Relaxed structures from a DFT study of CHC adsorbed on Al-terminated θ-CuAl2(001)

They can include metastable forms and reference structures, such as a clean host or a free molecule. Learned potentials proposed many of the starting structures, and made any amorphous part.

A slab (Al64C2Cu24H), relaxed in rev-vdW-DF2 with the first 48 atoms held:
91
Lattice="12.0884 0 0 0 12.0884 0 0 0 22.5" pbc="T T F"
Al 3.979 0.957 6
Al 10.023 0.957 6
Al 0.957 2.065 6
Al 7.001 2.065 6
Al 5.088 3.979 6
Al 11.132 3.979 6
Al 2.065 5.088 6
Al 8.11 5.088 6
Al 3.979 7.001 6
Al 10.023 7.001 6
Al 0.957 8.11 6
Al 7.001 8.11 6
Al 5.088 10.023 6
Al 11.132 10.023 6
Al 2.065 11.132 6
Al 8.11 11.132 6
Cu 0 0 7.218
Cu 6.044 0 7.218
Cu 3.022 3.022 7.218
Cu 9.066 3.022 7.218
Cu 0 6.044 7.218
Cu 6.044 6.044 7.218
Cu 3.022 9.066 7.218
Cu 9.066 9.066 7.218
Al 2.065 0.957 8.435
Al 8.11 0.957 8.435
Al 5.088 2.065 8.435
Al 11.132 2.065 8.435
Al 0.957 3.979 8.435
Al 7.001 3.979 8.435
Al 3.979 5.088 8.435
Al 10.023 5.088 8.435
Al 2.065 7.001 8.435
Al 8.11 7.001 8.435
Al 5.088 8.11 8.435
Al 11.132 8.11 8.435
Al 0.957 10.023 8.435
Al 7.001 10.023 8.435
Al 3.979 11.132 8.435
Al 10.023 11.132 8.435
Cu 0 0 9.653
Cu 6.044 0 9.653
Cu 3.022 3.022 9.653
Cu 9.066 3.022 9.653
Cu 0 6.044 9.653
Cu 6.044 6.044 9.653
Cu 3.022 9.066 9.653
Cu 9.066 9.066 9.653
Al 3.987 0.95 10.779
Al 10.04 0.954 10.825
Al 6.979 2.098 10.816
Al 11.155 3.963 10.826
Al 2.074 5.108 10.796
Al 8.11 5.115 10.825
Al 10.023 7.011 10.831
Al 0.945 8.11 10.8
Al 6.994 8.126 10.787
Al 11.162 10.028 10.779
Al 2.077 11.14 10.788
Al 8.136 11.143 10.8
Al 0.985 2.047 10.875
Al 5.052 4.002 10.873
Al 3.978 7.015 10.855
Al 5.088 10.019 10.903
Cu 3.013 9.069 11.982
Cu 9.071 3.04 12.132
Cu 9.13 9.074 12.099
Cu 3.021 2.994 12.178
Cu 0.001 6.078 12.152
Cu 5.99 6.07 12.167
Cu 0.078 12.07 12.166
Cu 6.057 12.059 12.15
Al 2.364 0.696 13.048
Al 11.242 8.267 13.044
Al 8.184 0.909 13.083
Al 5.137 2.067 13.123
Al 11.175 2.099 13.116
Al 0.926 3.972 13.125
Al 6.959 3.955 13.113
Al 3.768 5.23 13.082
Al 9.915 5.204 13.076
Al 7.075 9.957 13.068
Al 10.059 11.142 13.126
Al 8.045 7.08 13.169
Al 1.923 7.126 13.397
Al 5.141 8.108 13.378
Al 1.06 10.094 13.413
Al 4.204 10.882 13.527
C 2.614 8.949 13.971
C 3.924 9.169 14.617
H 4.003 9.129 15.714

A slab (Al64C2Cu24H), relaxed in rev-vdW-DF2 with the first 48 atoms held:
91
Lattice="12.0884 0 0 0 12.0884 0 0 0 22.5" pbc="T T F"
Al 3.979 0.957 6
Al 10.023 0.957 6
Al 0.957 2.065 6
Al 7.001 2.065 6
Al 5.088 3.979 6
Al 11.132 3.979 6
Al 2.065 5.088 6
Al 8.11 5.088 6
Al 3.979 7.001 6
Al 10.023 7.001 6
Al 0.957 8.11 6
Al 7.001 8.11 6
Al 5.088 10.023 6
Al 11.132 10.023 6
Al 2.065 11.132 6
Al 8.11 11.132 6
Cu 0 0 7.218
Cu 6.044 0 7.218
Cu 3.022 3.022 7.218
Cu 9.066 3.022 7.218
Cu 0 6.044 7.218
Cu 6.044 6.044 7.218
Cu 3.022 9.066 7.218
Cu 9.066 9.066 7.218
Al 2.065 0.957 8.435
Al 8.11 0.957 8.435
Al 5.088 2.065 8.435
Al 11.132 2.065 8.435
Al 0.957 3.979 8.435
Al 7.001 3.979 8.435
Al 3.979 5.088 8.435
Al 10.023 5.088 8.435
Al 2.065 7.001 8.435
Al 8.11 7.001 8.435
Al 5.088 8.11 8.435
Al 11.132 8.11 8.435
Al 0.957 10.023 8.435
Al 7.001 10.023 8.435
Al 3.979 11.132 8.435
Al 10.023 11.132 8.435
Cu 0 0 9.653
Cu 6.044 0 9.653
Cu 3.022 3.022 9.653
Cu 9.066 3.022 9.653
Cu 0 6.044 9.653
Cu 6.044 6.044 9.653
Cu 3.022 9.066 9.653
Cu 9.066 9.066 9.653
Al 6.964 2.097 10.733
Al 11.193 9.962 10.738
Al 3.946 0.952 10.805
Al 0.932 2.059 10.783
Al 5.069 3.994 10.825
Al 11.128 3.952 10.792
Al 8.121 5.098 10.828
Al 10.021 6.984 10.822
Al 0.992 8.074 10.828
Al 7.015 8.131 10.775
Al 5.11 10.018 10.774
Al 2.075 11.135 10.806
Al 10.018 0.965 10.873
Al 2.063 5.088 10.864
Al 3.994 7.009 10.877
Al 8.084 11.139 10.865
Cu 2.959 3.034 12.144
Cu 9.09 2.996 12.147
Cu 9.074 9.071 12.122
Cu 0.006 12.066 12.088
Cu 5.988 12.064 12.093
Cu 0.009 5.98 12.157
Cu 6.046 6.105 12.156
Cu 3.122 9.059 12.162
Al 10.084 11.084 12.998
Al 7.814 1.189 13.139
Al 5.055 2.091 13.092
Al 0.649 3.66 13.069
Al 6.942 3.969 13.089
Al 3.945 5.126 13.135
Al 9.979 5.11 13.117
Al 8.154 6.993 13.129
Al 11.199 8.131 13.099
Al 5.51 8.502 13.079
Al 0.996 9.974 13.108
Al 3.883 11.227 13.089
Al 1.991 0.976 13.168
Al 2.091 6.984 13.15
Al 10.864 1.736 13.578
Al 7.415 10.489 13.608
C 8.682 11.925 14.32
C 9.954 0.275 14.746
H 10.494 11.862 15.573

A slab (Al64C2Cu24H), relaxed in rev-vdW-DF2 with the first 48 atoms held:
91
Lattice="12.0884 0 0 0 12.0884 0 0 0 22.5" pbc="T T F"
Al 3.979 0.957 6
Al 10.023 0.957 6
Al 0.957 2.065 6
Al 7.001 2.065 6
Al 5.088 3.979 6
Al 11.132 3.979 6
Al 2.065 5.088 6
Al 8.11 5.088 6
Al 3.979 7.001 6
Al 10.023 7.001 6
Al 0.957 8.11 6
Al 7.001 8.11 6
Al 5.088 10.023 6
Al 11.132 10.023 6
Al 2.065 11.132 6
Al 8.11 11.132 6
Cu 0 0 7.218
Cu 6.044 0 7.218
Cu 3.022 3.022 7.218
Cu 9.066 3.022 7.218
Cu 0 6.044 7.218
Cu 6.044 6.044 7.218
Cu 3.022 9.066 7.218
Cu 9.066 9.066 7.218
Al 2.065 0.957 8.435
Al 8.11 0.957 8.435
Al 5.088 2.065 8.435
Al 11.132 2.065 8.435
Al 0.957 3.979 8.435
Al 7.001 3.979 8.435
Al 3.979 5.088 8.435
Al 10.023 5.088 8.435
Al 2.065 7.001 8.435
Al 8.11 7.001 8.435
Al 5.088 8.11 8.435
Al 11.132 8.11 8.435
Al 0.957 10.023 8.435
Al 7.001 10.023 8.435
Al 3.979 11.132 8.435
Al 10.023 11.132 8.435
Cu 0 0 9.653
Cu 6.044 0 9.653
Cu 3.022 3.022 9.653
Cu 9.066 3.022 9.653
Cu 0 6.044 9.653
Cu 6.044 6.044 9.653
Cu 3.022 9.066 9.653
Cu 9.066 9.066 9.653
Al 4.001 0.97 10.827
Al 10.01 0.963 10.829
Al 0.925 2.086 10.776
Al 11.14 3.982 10.802
Al 2.094 5.085 10.779
Al 8.09 5.059 10.83
Al 3.995 6.97 10.796
Al 10.015 6.978 10.804
Al 6.978 8.126 10.798
Al 5.096 10.027 10.821
Al 11.158 10.003 10.811
Al 2.083 11.139 10.811
Al 8.107 11.159 10.819
Al 6.972 2.103 10.855
Al 5.083 3.974 10.857
Al 0.975 8.102 10.877
Cu 2.982 2.981 12.052
Cu 9.059 3.059 12.15
Cu 6.066 6.019 12.135
Cu 0.085 6.064 12.143
Cu 9.076 9.087 12.101
Cu 12.07 12.087 12.107
Cu 6.007 0.068 12.181
Cu 3.018 8.998 12.157
Al 1.978 0.938 13.112
Al 8.175 0.91 13.08
Al 11.197 2.127 13.097
Al 0.997 3.984 13.141
Al 10.104 5.181 13.093
Al 2.412 6.662 13.069
Al 8.153 7.086 13.107
Al 5.145 8.145 13.099
Al 11.161 8.152 13.108
Al 0.926 10.005 13.118
Al 6.987 10.022 13.107
Al 3.887 11.107 13.102
Al 10.007 11.147 13.112
Al 4.257 4.7 13.419
Al 4.574 1.682 13.525
Al 7.49 4.506 13.527
C 5.282 3.287 14.468
C 6.583 3.334 14.818
H 7.111 2.498 15.318

A slab (Al64C2Cu24H), relaxed in rev-vdW-DF2 with the first 48 atoms held:
91
Lattice="12.0884 0 0 0 12.0884 0 0 0 22.5" pbc="T T F"
Al 3.979 0.957 6
Al 10.023 0.957 6
Al 0.957 2.065 6
Al 7.001 2.065 6
Al 5.088 3.979 6
Al 11.132 3.979 6
Al 2.065 5.088 6
Al 8.11 5.088 6
Al 3.979 7.001 6
Al 10.023 7.001 6
Al 0.957 8.11 6
Al 7.001 8.11 6
Al 5.088 10.023 6
Al 11.132 10.023 6
Al 2.065 11.132 6
Al 8.11 11.132 6
Cu 0 0 7.218
Cu 6.044 0 7.218
Cu 3.022 3.022 7.218
Cu 9.066 3.022 7.218
Cu 0 6.044 7.218
Cu 6.044 6.044 7.218
Cu 3.022 9.066 7.218
Cu 9.066 9.066 7.218
Al 2.065 0.957 8.435
Al 8.11 0.957 8.435
Al 5.088 2.065 8.435
Al 11.132 2.065 8.435
Al 0.957 3.979 8.435
Al 7.001 3.979 8.435
Al 3.979 5.088 8.435
Al 10.023 5.088 8.435
Al 2.065 7.001 8.435
Al 8.11 7.001 8.435
Al 5.088 8.11 8.435
Al 11.132 8.11 8.435
Al 0.957 10.023 8.435
Al 7.001 10.023 8.435
Al 3.979 11.132 8.435
Al 10.023 11.132 8.435
Cu 0 0 9.653
Cu 6.044 0 9.653
Cu 3.022 3.022 9.653
Cu 9.066 3.022 9.653
Cu 0 6.044 9.653
Cu 6.044 6.044 9.653
Cu 3.022 9.066 9.653
Cu 9.066 9.066 9.653
Al 10.024 0.94 10.753
Al 0.934 2.081 10.798
Al 6.979 2.115 10.802
Al 5.074 3.983 10.799
Al 11.132 3.989 10.835
Al 2.084 5.112 10.827
Al 3.994 7.009 10.837
Al 10.004 6.998 10.832
Al 0.959 8.137 10.833
Al 6.992 8.108 10.791
Al 11.142 10.017 10.809
Al 8.134 11.109 10.844
Al 2.089 11.161 10.798
Al 3.978 0.977 10.873
Al 8.087 5.101 10.851
Al 5.102 10.019 10.852
Cu 12.062 0.004 12.064
Cu 6.135 0.056 12.062
Cu 2.997 3.005 12.141
Cu 9.054 3.096 12.126
Cu 6.031 6.028 12.139
Cu 0 6.067 12.138
Cu 3.045 9.079 12.144
Cu 9.072 9.076 12.138
Al 8.372 0.941 13.002
Al 11.114 2.058 13.106
Al 6.815 3.822 13.069
Al 0.874 3.935 13.09
Al 3.966 5.073 13.143
Al 9.938 5.219 13.1
Al 2.135 6.948 13.099
Al 5.196 8.183 13.077
Al 11.238 8.213 13.079
Al 1.892 1.011 13.157
Al 8.051 7.051 13.175
Al 0.989 10.116 13.169
Al 10.103 11.095 13.151
Al 3.715 11.183 13.211
Al 4.873 2.05 13.447
Al 7.112 9.953 13.366
C 5.23 0.136 13.934
C 6.535 11.721 14.151
H 7.231 0.254 14.772

A slab (Al64C2Cu24H), relaxed in rev-vdW-DF2 with the first 48 atoms held:
91
Lattice="12.0884 0 0 0 12.0884 0 0 0 22.5" pbc="T T F"
Al 3.979 0.957 6
Al 10.023 0.957 6
Al 0.957 2.065 6
Al 7.001 2.065 6
Al 5.088 3.979 6
Al 11.132 3.979 6
Al 2.065 5.088 6
Al 8.11 5.088 6
Al 3.979 7.001 6
Al 10.023 7.001 6
Al 0.957 8.11 6
Al 7.001 8.11 6
Al 5.088 10.023 6
Al 11.132 10.023 6
Al 2.065 11.132 6
Al 8.11 11.132 6
Cu 0 0 7.218
Cu 6.044 0 7.218
Cu 3.022 3.022 7.218
Cu 9.066 3.022 7.218
Cu 0 6.044 7.218
Cu 6.044 6.044 7.218
Cu 3.022 9.066 7.218
Cu 9.066 9.066 7.218
Al 2.065 0.957 8.435
Al 8.11 0.957 8.435
Al 5.088 2.065 8.435
Al 11.132 2.065 8.435
Al 0.957 3.979 8.435
Al 7.001 3.979 8.435
Al 3.979 5.088 8.435
Al 10.023 5.088 8.435
Al 2.065 7.001 8.435
Al 8.11 7.001 8.435
Al 5.088 8.11 8.435
Al 11.132 8.11 8.435
Al 0.957 10.023 8.435
Al 7.001 10.023 8.435
Al 3.979 11.132 8.435
Al 10.023 11.132 8.435
Cu 0 0 9.653
Cu 6.044 0 9.653
Cu 3.022 3.022 9.653
Cu 9.066 3.022 9.653
Cu 0 6.044 9.653
Cu 6.044 6.044 9.653
Cu 3.022 9.066 9.653
Cu 9.066 9.066 9.653
Al 3.948 0.92 10.734
Al 8.171 5.148 10.739
Al 10.001 0.971 10.775
Al 0.946 2.078 10.827
Al 11.148 3.978 10.822
Al 2.093 5.084 10.792
Al 3.986 6.976 10.783
Al 10.059 7.036 10.828
Al 6.998 8.118 10.807
Al 5.093 9.989 10.804
Al 2.05 11.113 10.825
Al 8.115 11.154 10.774
Al 6.993 2.04 10.866
Al 5.079 3.974 10.873
Al 0.956 8.107 10.863
Al 11.123 10.038 10.877
Cu 3.048 3.046 12.146
Cu 9.062 3.03 12.122
Cu 6.067 6.048 12.088
Cu 3.01 9.002 12.144
Cu 6.069 12.031 12.092
Cu 12.028 0.001 12.156
Cu 0.065 6.053 12.156
Cu 9.073 9.165 12.162
Al 7.044 4.033 12.996
Al 2.075 0.899 13.088
Al 4.849 1.763 13.146
Al 11.141 2.111 13.128
Al 0.936 3.936 13.117
Al 10.004 5.153 13.1
Al 2.385 6.691 13.069
Al 8.16 7.038 13.108
Al 6.905 9.926 13.089
Al 0.917 9.988 13.134
Al 3.953 11.098 13.09
Al 9.63 11.554 13.078
Al 5.069 8.034 13.168
Al 11.147 8.134 13.151
Al 7.642 1.369 13.609
Al 4.31 4.817 13.581
C 6.205 2.633 14.323
C 5.772 3.907 14.747
H 6.272 4.445 15.576
